Relaxed point defects in ScNbNi2Sn2 (I-42d)

Each is one defect in a periodic cell, named by the atoms that it adds and removes. Nearby atoms may have rearranged, and its site needn't be the most stable one. Unless it was free, the lattice is the bulk crystal's, which may come from another functional.

Nb in place of one Ni atom (Nb11Ni19Sc10Sn20, charge -1, atomic moments summing to 1.7 μB), loosely relaxed in r2SCAN:
60
Lattice="9.0282 3.0094 -6.0308 -3.0094 9.0282 -6.0308 9.0282 3.0094 6.0308" pbc="T T T"
Sc 6.008 9.01 -9.037
Sn 5.963 11.97 -9.003
Nb 9.054 11.987 -8.993
Ni 4.502 7.423 -7.537
Ni 7.511 10.597 -7.494
Ni 10.566 13.453 -7.497
Sn 8.936 6.133 -6.096
Sn 0.032 8.981 -6.103
Sn 5.99 9.03 -6.057
Sn 3.003 6.014 -6.002
Nb 5.976 6.026 -6.036
Sc 3 9.02 -6.03
Sc 9.01 9.059 -6.044
Nb 6.004 12.026 -6.012
Nb 12.035 12.034 -6.027
Sn 9.02 12.052 -5.99
Nb 10.52 4.571 -4.554
Ni 4.59 4.511 -4.525
Ni 1.432 7.489 -4.54
Ni 7.366 7.551 -4.523
Ni 4.601 10.532 -4.513
Ni 10.611 10.538 -4.526
Ni 13.412 13.5 -4.515
Sn 2.997 3.007 -3.071
Sn 9.019 9.036 -3.065
Nb 6.005 2.995 -3.009
Sn -0.018 6.016 -3.004
Sc 2.994 6.031 -3.021
Sn 5.977 6.011 -2.986
Sn 3.004 9.036 -3.046
Nb 6.002 9.02 -3.014
Nb 12.036 9.028 -3.018
Sn 15.042 9.041 -3.049
Sc 9.019 12.034 -3.026
Sn 12.028 12.015 -2.984
Sc 8.925 6.073 -2.923
Sn 12.094 6.051 -2.927
Ni 1.503 4.47 -1.57
Ni 4.537 1.598 -1.543
Ni 7.484 4.42 -1.477
Ni 4.502 7.62 -1.511
Ni 10.514 7.635 -1.498
Ni 16.523 7.61 -1.524
Ni 7.506 10.4 -1.529
Nb 3.081 3.091 -0.097
Sn 2.994 6.045 -0.035
Sc 6.002 6.007 -0.005
Sn 9.016 6.012 -0.008
Sc 12.029 6.018 0.012
Sn 15.036 6.023 -0.009
Sn 6.01 8.99 0.034
Nb 9.026 9.018 -0.011
Sc 5.97 11.935 -0.037
Sn 6.023 2.997 0.052
Ni 10.428 4.51 1.51
Ni 4.444 4.558 1.517
Ni 7.604 7.516 1.503
Sc 6.024 3.021 3.035
Sn 9.023 3.009 3.042
Nb 9.016 6.032 2.993

Nb in place of one Ni atom (Nb11Ni19Sc10Sn20, charge +2, atomic moments summing to 2.5 μB), loosely relaxed in r2SCAN:
60
Lattice="9.0282 3.0094 -6.0308 -3.0094 9.0282 -6.0308 9.0282 3.0094 6.0308" pbc="T T T"
Sc 6.01 8.984 -9.043
Sn 5.922 11.936 -8.987
Nb 9.124 11.954 -8.955
Ni 4.499 7.423 -7.546
Ni 7.527 10.601 -7.499
Ni 10.566 13.439 -7.505
Sn 8.94 6.102 -6.056
Sn 0.035 8.989 -6.113
Sn 5.996 9.03 -6.064
Sn 3 6.018 -6.004
Nb 5.974 6.028 -6.037
Sc 3.014 9.025 -6.037
Sc 9.014 9.063 -6.04
Nb 6.014 12.028 -6.007
Nb 12.049 12.043 -6.024
Sn 9.027 12.058 -5.977
Ni 4.579 4.517 -4.525
Nb 10.528 4.498 -4.463
Ni 1.422 7.495 -4.521
Ni 7.372 7.557 -4.521
Ni 4.607 10.535 -4.523
Ni 10.629 10.547 -4.525
Ni 13.42 13.524 -4.528
Sn 2.979 3.01 -3.067
Sn 3.037 9.036 -3.053
Sn 15.042 9.028 -3.056
Sn 9.028 9.075 -3.072
Nb 5.961 3.005 -3.01
Sn -0.022 5.997 -2.999
Sc 2.983 6.022 -3.01
Sn 5.959 6.021 -2.996
Nb 6.011 9.029 -3.011
Nb 12.036 9.049 -3.021
Sn 6.027 12.038 -3.014
Sc 9.025 12.049 -3.035
Sn 12.037 12.035 -2.983
Sn 12.108 6.069 -2.937
Sc 8.869 6.173 -2.929
Ni 4.523 1.61 -1.536
Ni 1.492 4.438 -1.537
Ni 7.487 4.425 -1.496
Ni 4.501 7.618 -1.507
Ni 10.512 7.636 -1.51
Ni 16.527 7.612 -1.522
Ni 7.512 10.41 -1.526
Nb 3.049 3.056 -0.065
Sc 5.93 11.925 -0.116
Sn 6.027 2.994 0.043
Sn 2.994 6.04 -0.03
Sc 6.006 6.004 -0.016
Sn 9.016 6.007 -0.014
Sc 12.021 6.026 0.016
Sn 15.02 6.034 -0.012
Sn 6.019 8.988 0.032
Nb 9.029 9.004 -0.019
Ni 4.441 4.541 1.5
Ni 10.428 4.516 1.503
Ni 7.613 7.514 1.496
Sc 6.048 3.015 3.032
Nb 9.011 6.018 2.992

Nb in place of one Ni atom (Nb11Ni19Sc10Sn20, charge +4, atomic moments summing to 0.8 μB), loosely relaxed in r2SCAN:
60
Lattice="9.0282 3.0094 -6.0308 -3.0094 9.0282 -6.0308 9.0282 3.0094 6.0308" pbc="T T T"
Sc 6.043 8.935 -9.059
Nb 9.14 11.989 -8.998
Sn 5.842 11.84 -8.911
Ni 4.515 7.425 -7.551
Ni 7.546 10.621 -7.525
Ni 10.565 13.443 -7.53
Sn 8.941 6.122 -6.102
Sn -0.009 9.013 -6.064
Sn 6.014 9.025 -6.074
Sn 3.007 6.033 -6.002
Nb 5.969 6.025 -6.038
Sc 3.013 9.034 -6.036
Sc 9.041 9.099 -6.046
Nb 6.046 12.04 -5.994
Nb 12.05 12.046 -6.04
Sn 9.045 12.078 -5.985
Ni 4.577 4.526 -4.525
Ni 1.426 7.511 -4.524
Ni 7.41 7.538 -4.521
Ni 4.625 10.528 -4.538
Ni 10.653 10.568 -4.528
Ni 13.445 13.541 -4.536
Nb 10.329 4.455 -4.442
Sn 2.974 3.022 -3.054
Sn 3.054 9.034 -3.059
Sn 15.045 9.004 -3.057
Sn 9.056 9.116 -3.071
Nb 5.93 3.023 -3.013
Sn -0.005 6.009 -3.007
Sc 2.984 6.027 -3.01
Sn 5.958 6.019 -2.998
Sn 12.046 6.03 -2.968
Nb 6.034 9.024 -3.013
Nb 12.048 9.05 -3.018
Sn 6.037 12.039 -3.05
Sn 12.048 12.048 -2.974
Sc 9.039 12.071 -3.022
Sc 8.868 6.268 -2.827
Ni 4.506 1.623 -1.513
Ni 1.5 4.445 -1.524
Ni 7.518 4.422 -1.514
Ni 4.508 7.617 -1.511
Ni 16.537 7.605 -1.515
Ni 10.526 7.655 -1.499
Ni 7.517 10.408 -1.523
Sc 5.866 11.828 -0.219
Nb 3.008 3.027 -0.016
Sn 6.024 2.993 0.043
Sn 3.006 6.034 -0.03
Sc 6.011 5.982 -0.014
Sn 9.029 6.009 0.023
Sc 12.024 6.04 0.006
Sn 14.995 6.036 -0.014
Sn 6.03 8.947 0.031
Nb 9.036 9.009 -0.015
Ni 4.426 4.517 1.503
Ni 10.449 4.521 1.507
Ni 7.621 7.506 1.503
Sc 6.04 3.002 3.024
Nb 9.028 6.019 2.995

Ni in place of one Sc atom (Nb10Ni21Sc9Sn20, charge +1, atomic moments summing to 1.9 μB), relaxed in r2SCAN:
60
Lattice="9.0282 3.0094 -6.0308 -3.0094 9.0282 -6.0308 9.0282 3.0094 6.0308" pbc="T T T"
Sn 6.006 12.028 -9.189
Sc 6.002 9.027 -9.042
Nb 9.031 12.042 -9.036
Ni 7.507 10.634 -7.554
Ni 4.501 7.421 -7.544
Ni 10.551 13.439 -7.526
Sn -0.124 9.001 -6.079
Sn 6.004 9.023 -6.07
Ni 9.025 3.019 -6.029
Sn 9.031 5.89 -6.012
Sn 3.002 6.011 -6.003
Nb 5.994 6.017 -6.032
Sc 2.966 9.027 -6.029
Sc 9.01 8.985 -6.046
Nb 6.013 12.031 -6.045
Sn 9.02 12.022 -6.007
Nb 12.016 12.011 -6.038
Ni 4.62 4.498 -4.525
Ni 10.634 4.526 -4.513
Ni 1.384 7.529 -4.528
Ni 7.419 7.489 -4.543
Ni 4.615 10.538 -4.522
Ni 10.615 10.515 -4.53
Ni 13.427 13.514 -4.516
Sn 3 3.004 -3.053
Sn 3.007 9.025 -3.052
Sn 9.018 9.012 -3.06
Sn 15.044 9.03 -3.057
Nb 6.007 2.992 -3.002
Sn -0.009 6.02 -2.984
Sc 3.001 6.015 -3.018
Sn 6.017 6.005 -2.982
Sc 9.03 6.007 -3.007
Sn 12.048 6.016 -2.984
Nb 6.007 9.004 -3.047
Nb 12.029 9.022 -3.02
Sc 9.024 12.033 -3.038
Sn 12.017 12.026 -2.987
Sn 6.015 12.031 -2.904
Ni 4.485 1.597 -1.496
Ni 1.49 4.394 -1.51
Ni 7.528 4.401 -1.52
Ni 4.515 7.627 -1.509
Ni 10.53 7.612 -1.513
Ni 16.544 7.609 -1.532
Ni 7.517 10.437 -1.535
Nb 3.021 3.017 -0.006
Sn 6.018 3.013 0.027
Sn 3.002 6.012 -0.036
Sc 6.018 6.048 -0.011
Sn 9.029 6.014 -0.038
Sc 12.065 6.006 0.001
Sn 15.162 6.033 -0.036
Nb 9.034 9.018 -0.006
Sn 6.01 9.142 0.015
Ni 4.419 4.517 1.503
Ni 10.419 4.498 1.507
Ni 7.614 7.546 1.49
Sc 6.011 3.005 3
Nb 9.025 6.025 2.98

Ni in place of one Sc atom (Nb10Ni21Sc9Sn20, charge -1, atomic moments summing to 1.8 μB), relaxed in r2SCAN:
60
Lattice="9.0282 3.0094 -6.0308 -3.0094 9.0282 -6.0308 9.0282 3.0094 6.0308" pbc="T T T"
Sn 6.017 12.034 -9.183
Sc 6.01 9.026 -9.045
Nb 9.032 12.036 -9.041
Ni 4.504 7.424 -7.536
Ni 7.507 10.632 -7.546
Ni 10.545 13.444 -7.529
Sn -0.11 9.017 -6.063
Sn 6.004 9.028 -6.06
Ni 9.033 3.015 -6.027
Sn 9.036 5.907 -6
Sn 3.008 6.015 -5.996
Nb 6.015 6.017 -6.037
Sc 2.967 9.033 -6.022
Sc 9.016 8.985 -6.04
Nb 6.019 12.033 -6.031
Sn 9.025 12.021 -6.002
Nb 12.033 12.03 -6.025
Ni 4.62 4.505 -4.526
Ni 10.647 4.53 -4.5
Ni 1.396 7.527 -4.527
Ni 7.428 7.506 -4.533
Ni 4.616 10.545 -4.515
Ni 10.627 10.52 -4.525
Ni 13.425 13.516 -4.499
Sn 9.03 9.016 -3.055
Sn 15.044 9.034 -3.054
Sn 3.006 3.004 -3.046
Nb 6.012 3.003 -3.01
Sn -0.003 6.018 -2.985
Sc 3.008 6.017 -3.015
Sn 6.022 6.013 -2.984
Sc 9.033 6.013 -3.013
Sn 12.045 6.017 -2.976
Sn 3.012 9.03 -3.046
Nb 6.02 9.019 -3.021
Nb 12.035 9.025 -3.015
Sc 9.024 12.028 -3.018
Sn 12.028 12.032 -2.976
Sn 6.019 12.035 -2.878
Ni 4.499 1.596 -1.498
Ni 1.497 4.403 -1.504
Ni 7.539 4.408 -1.515
Ni 4.519 7.628 -1.504
Ni 10.54 7.615 -1.505
Ni 16.53 7.635 -1.531
Ni 7.544 10.413 -1.533
Nb 3.012 3.008 0.007
Sn 6.022 3.02 0.03
Sn 3.008 6.016 -0.034
Sn 9.04 6.013 -0.029
Sc 12.074 6.006 0.008
Sn 15.155 6.023 -0.03
Sc 6.025 6.055 -0.008
Nb 9.03 9.021 -0.007
Sn 6.012 9.135 0.03
Ni 4.418 4.519 1.506
Ni 10.429 4.495 1.515
Ni 7.617 7.533 1.498
Sc 6.019 3.014 3.015
Nb 9.024 6.02 3.01

Ni in place of one Sc atom (Nb10Ni21Sc9Sn20, charge +2, atomic moments summing to 1 μB), loosely relaxed in r2SCAN:
60
Lattice="9.0282 3.0094 -6.0308 -3.0094 9.0282 -6.0308 9.0282 3.0094 6.0308" pbc="T T T"
Sn 6.01 12.029 -9.182
Sc 6.014 9.017 -9.038
Nb 9.041 12.032 -9.035
Ni 7.512 10.637 -7.555
Ni 4.504 7.422 -7.546
Ni 10.547 13.438 -7.532
Sn -0.116 9.002 -6.074
Sn 6.007 9.024 -6.07
Ni 9.025 3.014 -6.031
Sn 9.032 5.894 -6.01
Sn 3.002 6.012 -6.006
Nb 5.988 6.019 -6.03
Sc 2.974 9.026 -6.03
Sc 9.012 8.993 -6.045
Nb 6.014 12.031 -6.041
Sn 9.019 12.028 -6.009
Nb 12.015 12.022 -6.04
Ni 4.615 4.501 -4.526
Ni 10.62 4.511 -4.527
Ni 1.388 7.528 -4.529
Ni 7.416 7.491 -4.542
Ni 4.619 10.537 -4.519
Ni 10.619 10.522 -4.53
Ni 13.448 13.532 -4.522
Sn 2.995 3.005 -3.056
Sn 3.01 9.027 -3.054
Sn 9.019 9.016 -3.059
Sn 15.045 9.024 -3.054
Nb 5.99 3.004 -3.002
Sn -0.006 6.02 -2.987
Sc 3 6.017 -3.016
Sn 6.013 6.005 -2.982
Sc 9.023 6.014 -3.006
Sn 12.037 6.011 -2.987
Nb 6.008 9.002 -3.047
Nb 12.03 9.023 -3.022
Sc 9.026 12.033 -3.041
Sn 12.025 12.032 -2.99
Sn 6.02 12.031 -2.897
Ni 4.485 1.596 -1.502
Ni 1.486 4.393 -1.511
Ni 7.526 4.396 -1.525
Ni 4.516 7.633 -1.508
Ni 10.529 7.613 -1.516
Ni 16.547 7.6 -1.52
Ni 7.516 10.442 -1.522
Nb 3.023 3.016 -0.013
Sn 6.018 3.008 0.025
Sn 3.001 6.014 -0.036
Sc 6.015 6.04 -0.011
Sn 9.026 6.01 -0.04
Sc 12.056 6.007 -0.001
Sn 15.146 6.031 -0.033
Nb 9.042 9.009 0
Sn 6.009 9.133 0.023
Ni 4.415 4.511 1.502
Ni 10.417 4.501 1.508
Ni 7.617 7.542 1.49
Sc 6.007 3.003 3
Nb 9.024 6.026 2.979

Ni in place of one Sc atom (Nb10Ni21Sc9Sn20, charge -2, atomic moments summing to 1 μB), relaxed in r2SCAN:
60
Lattice="9.0282 3.0094 -6.0308 -3.0094 9.0282 -6.0308 9.0282 3.0094 6.0308" pbc="T T T"
Sn 6.018 12.035 -9.2
Sc 6.01 9.032 -9.048
Nb 9.023 12.037 -9.041
Ni 4.503 7.425 -7.535
Ni 7.502 10.628 -7.546
Ni 10.542 13.448 -7.528
Sn -0.117 9.017 -6.062
Sn 6 9.027 -6.059
Ni 9.033 3.017 -6.025
Sn 9.037 5.902 -6
Sn 3.008 6.015 -5.995
Nb 6.013 6.018 -6.031
Sc 2.961 9.035 -6.021
Sc 9.015 8.979 -6.041
Nb 6.018 12.033 -6.031
Sn 9.026 12.017 -6.002
Nb 12.031 12.029 -6.031
Ni 4.619 4.505 -4.528
Ni 10.66 4.538 -4.493
Ni 1.397 7.526 -4.529
Ni 7.431 7.508 -4.533
Ni 10.626 10.519 -4.526
Ni 4.613 10.55 -4.516
Ni 13.415 13.509 -4.494
Sn 9.032 9.013 -3.056
Sn 15.042 9.037 -3.055
Sn 3.01 3.004 -3.046
Nb 6.021 3.002 -3.011
Sn -0.003 6.013 -2.985
Sc 3.007 6.017 -3.015
Sn 6.022 6.016 -2.984
Sc 9.034 6.007 -3.015
Sn 12.049 6.02 -2.975
Sn 3.007 9.03 -3.046
Nb 6.02 9.028 -3.021
Nb 12.035 9.025 -3.015
Sc 9.019 12.027 -3.016
Sn 12.025 12.03 -2.976
Sn 6.02 12.034 -2.861
Ni 4.502 1.592 -1.497
Ni 1.498 4.404 -1.502
Ni 7.543 4.411 -1.515
Ni 4.518 7.627 -1.502
Ni 10.542 7.614 -1.505
Ni 16.523 7.646 -1.536
Ni 7.552 10.401 -1.539
Nb 3.014 3.01 0
Sn 6.021 3.024 0.029
Sn 3.008 6.015 -0.036
Sn 9.044 6.013 -0.029
Sc 12.079 6.005 0.009
Sn 15.161 6.023 -0.029
Sc 6.026 6.06 -0.009
Nb 9.031 9.018 0
Sn 6.012 9.142 0.03
Ni 4.419 4.521 1.506
Ni 10.432 4.49 1.515
Ni 7.613 7.53 1.498
Sc 6.025 3.015 3.017
Nb 9.023 6.011 3.01

Ni in place of one Nb atom (Nb9Ni21Sc10Sn20, charge -1, atomic moments summing to 2 μB), loosely relaxed in r2SCAN:
60
Lattice="9.0282 3.0094 -6.0308 -3.0094 9.0282 -6.0308 9.0282 3.0094 6.0308" pbc="T T T"
Sc 5.989 9.022 -9.052
Sn 6.022 12.022 -9.064
Nb 9.014 12.059 -9.05
Ni 4.504 7.415 -7.544
Ni 7.501 10.633 -7.541
Ni 10.536 13.439 -7.544
Sn -0.013 9.021 -6.065
Sn 6.02 9.043 -6.082
Sn 3.002 6.012 -6.001
Nb 6.013 6.015 -6.035
Sn 9.024 6.014 -6.005
Sc 2.997 9.019 -6.041
Sc 9.013 9.028 -6.02
Sn 8.998 12.028 -6.014
Nb 12.033 12.031 -6.041
Ni 4.604 4.51 -4.524
Ni 10.622 4.517 -4.532
Ni 1.395 7.516 -4.516
Ni 7.416 7.517 -4.529
Ni 4.61 10.514 -4.534
Ni 10.627 10.525 -4.531
Ni 13.438 13.536 -4.533
Sn 3 3.002 -3.056
Sn 3.008 9.017 -3.053
Sn 15.045 9.024 -3.052
Nb 6.01 2.994 -3.02
Sn -0.013 6.011 -2.981
Sc 3.005 6.012 -3.019
Sn 6.023 6.008 -2.992
Sc 9.028 6.01 -3.014
Sn 12.042 6.02 -2.994
Nb 6.017 9.029 -3.021
Sn 9.026 9.018 -3.044
Nb 12.034 9.02 -3.026
Sn 6.014 12.028 -3.026
Sc 9.009 12.023 -3.027
Sn 12.021 12.033 -2.994
Ni 4.5 1.594 -1.511
Ni 1.495 4.423 -1.513
Ni 7.527 4.404 -1.529
Ni 4.516 7.607 -1.515
Ni 10.531 7.615 -1.51
Ni 16.545 7.616 -1.514
Ni 7.522 10.426 -1.509
Nb 3.011 3.007 -0.012
Sn 6.061 2.992 0.018
Ni 8.976 3.018 -0.014
Sn 3.008 6.015 -0.036
Sc 6.03 6.002 -0.009
Sn 9.021 5.971 -0.036
Sc 12.027 6.009 -0.005
Sn 15.043 6.017 -0.041
Sn 6.017 9.021 0.029
Nb 9.022 9.016 -0.003
Sc 6.011 12.034 -0.011
Ni 4.418 4.507 1.494
Ni 10.435 4.497 1.495
Ni 7.623 7.521 1.508
Sc 6.03 3.002 3
Nb 9.034 5.994 3.005

Ni in place of one Nb atom (Nb9Ni21Sc10Sn20, charge -3, atomic moments summing to 1.9 μB), loosely relaxed in r2SCAN:
60
Lattice="9.0282 3.0094 -6.0308 -3.0094 9.0282 -6.0308 9.0282 3.0094 6.0308" pbc="T T T"
Sc 6.023 9.04 -9.044
Sn 6.026 12.032 -9.024
Nb 9.014 12.026 -9.049
Ni 7.562 10.594 -7.582
Ni 4.515 7.428 -7.539
Ni 10.526 13.443 -7.526
Sn -0.001 9.023 -6.064
Sn 6.03 9.106 -6.072
Sn 3.009 6.019 -6.006
Nb 6.018 6.038 -6.036
Sn 9.034 6.021 -6
Sc 3.014 9.036 -6.019
Sc 9.021 9.036 -6.045
Ni 6.021 12.032 -6.025
Sn 8.954 12.04 -6.003
Nb 12.018 12.039 -6.03
Ni 4.605 4.526 -4.529
Ni 10.63 4.519 -4.532
Ni 1.408 7.509 -4.53
Ni 7.424 7.531 -4.542
Ni 4.577 10.489 -4.477
Ni 10.628 10.535 -4.525
Ni 13.442 13.542 -4.53
Sn 9.023 9.024 -3.05
Sn 15.053 9.034 -3.052
Sn 3.027 3.011 -3.037
Nb 6.028 3.027 -3.012
Sn 0.006 6.001 -2.993
Sc 3.007 6.02 -3.017
Sn 6.012 6.038 -3
Sc 9.019 6.008 -3.01
Sn 12.041 6.016 -2.983
Sn 2.991 9.023 -3.039
Nb 6.007 9.039 -3.019
Nb 12.036 9.029 -3.016
Sc 9.018 12.039 -3.021
Sn 12.034 12.046 -2.983
Ni 7.483 4.46 -1.566
Ni 4.517 1.6 -1.495
Ni 1.521 4.419 -1.503
Ni 4.502 7.619 -1.507
Ni 10.532 7.618 -1.508
Ni 16.549 7.623 -1.505
Ni 7.526 10.435 -1.503
Sc -0.002 0.002 -0.002
Nb 3.034 3.009 0.002
Sn 6.093 3.002 0.033
Sn 9.03 5.941 -0.022
Sn 3.011 6.021 -0.029
Sc 6.026 6.01 -0.018
Sc 12.025 6.007 0.014
Sn 15.043 6.025 -0.036
Sn 6.013 9.028 0.031
Nb 9.026 9.004 -0.005
Ni 4.417 4.516 1.507
Ni 7.619 7.521 1.493
Ni 10.48 4.539 1.559
Sc 6.028 3.001 3.006
Sn 9.023 3.008 2.989
Nb 9.046 6.006 3.012

Ni in place of one Nb atom (Nb9Ni21Sc10Sn20, charge -4, atomic moments summing to 1 μB), relaxed in r2SCAN:
60
Lattice="9.0282 3.0094 -6.0308 -3.0094 9.0282 -6.0308 9.0282 3.0094 6.0308" pbc="T T T"
Sc 6.031 9.033 -9.043
Nb 9.02 12.019 -9.045
Ni 7.589 10.562 -7.616
Ni 4.516 7.429 -7.54
Ni 10.526 13.445 -7.519
Sn 0.001 9.022 -6.063
Sc 9.016 9.039 -6.055
Sn 6.028 9.13 -6.064
Sn 3.009 6.019 -6.009
Nb 6.019 6.045 -6.041
Sn 9.036 6.019 -6.002
Sc 3.02 9.04 -6.011
Ni 6.055 12.015 -6.012
Sn 8.928 12.046 -6.002
Nb 12.01 12.037 -6.024
Ni 4.605 4.533 -4.534
Ni 10.628 4.515 -4.527
Ni 1.412 7.505 -4.535
Ni 7.425 7.531 -4.545
Ni 4.541 10.465 -4.453
Ni 10.625 10.536 -4.526
Ni 13.447 13.538 -4.529
Sn 9.021 9.029 -3.056
Sn 15.054 9.029 -3.055
Sn 3.036 3.024 -3.028
Nb 6.027 3.027 -3.012
Sn 9.024 3.013 -2.967
Sn 0.011 5.993 -3.007
Sc 3.007 6.02 -3.017
Sn 6.005 6.045 -3.003
Sc 9.013 6.014 -3.009
Sn 12.038 6.012 -2.978
Sn 2.982 9.017 -3.03
Nb 6 9.034 -3.021
Nb 12.036 9.028 -3.017
Sn 12.037 12.045 -2.98
Sc 9.022 12.053 -3.024
Ni 7.456 4.486 -1.58
Ni 4.521 1.602 -1.489
Ni 1.522 4.422 -1.5
Ni 4.494 7.615 -1.5
Ni 10.528 7.616 -1.509
Ni 16.549 7.618 -1.506
Ni 7.525 10.438 -1.507
Nb 3.035 3.008 0.007
Sn 6.123 3.001 0.029
Sn 9.018 5.914 -0.034
Sn 3.009 6.019 -0.025
Sc 6.027 6.007 -0.021
Sc 12.022 6.007 0.021
Sn 15.046 6.027 -0.031
Sn 6.012 9.028 0.027
Nb 9.027 9.001 -0.012
Ni 4.419 4.511 1.506
Ni 7.62 7.516 1.484
Ni 10.506 4.584 1.581
Sc 6.021 2.995 3.008
Sn 9.027 3.011 2.963
Nb 9.047 6.012 3.01
Sc 9.027 3.009 6.027

Ni in place of one Sn atom (Nb10Ni21Sc10Sn19, charge -2, atomic moments summing to 1.8 μB), relaxed in r2SCAN:
60
Lattice="9.0282 3.0094 -6.0308 -3.0094 9.0282 -6.0308 9.0282 3.0094 6.0308" pbc="T T T"
Sc 6.02 9.2 -9.067
Nb 8.927 12.035 -9.068
Ni 6.026 12.037 -9.013
Ni 7.506 10.652 -7.553
Ni 4.514 7.434 -7.537
Ni 10.52 13.451 -7.542
Sn 0.005 9.028 -6.079
Sn 6.016 9.029 -6.064
Sn 3.012 6.019 -6.007
Nb 6.028 6.017 -6.031
Sn 9.043 6.022 -6.011
Sc 3.013 9.032 -6.032
Sc 9.021 9.032 -6.035
Sn 9.025 12.04 -6.003
Nb 12.021 12.033 -6.041
Sc 9.029 3.009 -5.823
Ni 4.624 4.52 -4.537
Ni 10.661 4.53 -4.539
Ni 1.399 7.517 -4.536
Ni 7.429 7.516 -4.531
Ni 4.608 10.528 -4.518
Ni 10.624 10.518 -4.525
Ni 13.419 13.526 -4.539
Sn 3.05 3.009 -3.052
Sn 2.975 9.031 -3.051
Nb 6.123 3.011 -3.038
Sc 9.029 5.846 -3.037
Sn 0.004 6.016 -2.987
Sc 3.01 6.02 -3.03
Sn 6.021 6.02 -2.985
Sn 12.048 6.027 -2.986
Nb 6.015 9.032 -3.02
Sn 9.022 8.981 -3.044
Nb 12.039 9.028 -3.017
Sn 15.058 9.076 -3.043
Sn 6.022 12.037 -2.951
Sc 9.024 12.025 -3.02
Sn 12.034 12.029 -2.985
Ni 4.533 1.595 -1.511
Ni 1.516 4.417 -1.52
Ni 7.544 4.395 -1.523
Ni 4.507 7.62 -1.519
Ni 10.537 7.611 -1.506
Ni 16.555 7.624 -1.502
Ni 7.525 10.431 -1.502
Nb 9.03 3.01 -0.059
Nb 3.031 3.013 -0.011
Sn 6.028 3.006 0.028
Sn 3.011 6.019 -0.04
Sc 6.027 6.013 -0.004
Sn 9.036 6.018 -0.035
Sc 12.035 6.013 -0.002
Sn 15.047 6.02 -0.048
Sn 6.011 9.025 0.02
Nb 9.024 9.027 -0.001
Ni 4.428 4.528 1.505
Ni 10.443 4.518 1.513
Ni 7.622 7.528 1.499
Sc 6.026 3.023 3.012
Nb 9.036 6.013 3.01

Ni in place of one Sn atom (Nb10Ni21Sc10Sn19, charge -1, atomic moments summing to 1.1 μB), loosely relaxed in r2SCAN:
60
Lattice="9.0282 3.0094 -6.0308 -3.0094 9.0282 -6.0308 9.0282 3.0094 6.0308" pbc="T T T"
Sc 6.024 9.219 -9.072
Nb 8.983 12.036 -9.061
Ni 6.026 12.037 -9.015
Ni 7.508 10.684 -7.556
Ni 4.516 7.439 -7.539
Ni 10.53 13.45 -7.543
Sn 0.006 9.018 -6.08
Sn 6.013 9.03 -6.071
Sn 3.012 6.019 -6.008
Nb 6.022 6.017 -6.037
Sn 9.037 6.024 -6.01
Sc 3.01 9.027 -6.029
Sc 9.02 9.044 -6.039
Nb 6.021 12.037 -6.041
Nb 12.035 12.044 -6.033
Sn 9.032 12.052 -6.001
Sc 9.03 3.009 -5.883
Ni 4.616 4.519 -4.531
Ni 10.655 4.494 -4.529
Ni 1.407 7.518 -4.53
Ni 7.427 7.514 -4.535
Ni 4.614 10.529 -4.516
Ni 10.63 10.526 -4.527
Ni 13.424 13.562 -4.529
Sn 3.026 3.01 -3.047
Nb 6.064 3.009 -3.03
Sc 9.026 5.827 -3.041
Sn 0.003 6.017 -2.992
Sc 3.01 6.019 -3.025
Sn 6.021 6.018 -2.99
Sn 12.041 6.024 -2.983
Sn 2.997 9.03 -3.046
Nb 6.023 9.032 -3.021
Sn 9.027 8.975 -3.049
Nb 12.039 9.028 -3.02
Sn 15.054 9.082 -3.048
Sn 6.022 12.038 -2.95
Sc 9.026 12.022 -3.02
Sn 12.041 12.032 -2.982
Ni 4.522 1.597 -1.513
Ni 1.507 4.42 -1.513
Ni 7.541 4.363 -1.526
Ni 4.517 7.617 -1.513
Ni 10.535 7.606 -1.508
Ni 16.554 7.627 -1.507
Ni 7.527 10.428 -1.507
Nb 3.017 3.002 -0.003
Sn 6.02 2.993 0.03
Sn 3.012 6.02 -0.037
Sc 6.029 6.001 -0.007
Sn 9.039 6.017 -0.04
Sc 12.037 6.018 0.001
Sn 15.045 6.03 -0.049
Sn 6.017 9.023 0.02
Nb 9.03 9.027 -0.006
Ni 4.422 4.52 1.504
Ni 10.437 4.517 1.516
Ni 7.624 7.53 1.495
Sc 6.024 3.026 3.012
Nb 9.028 6.014 3.009
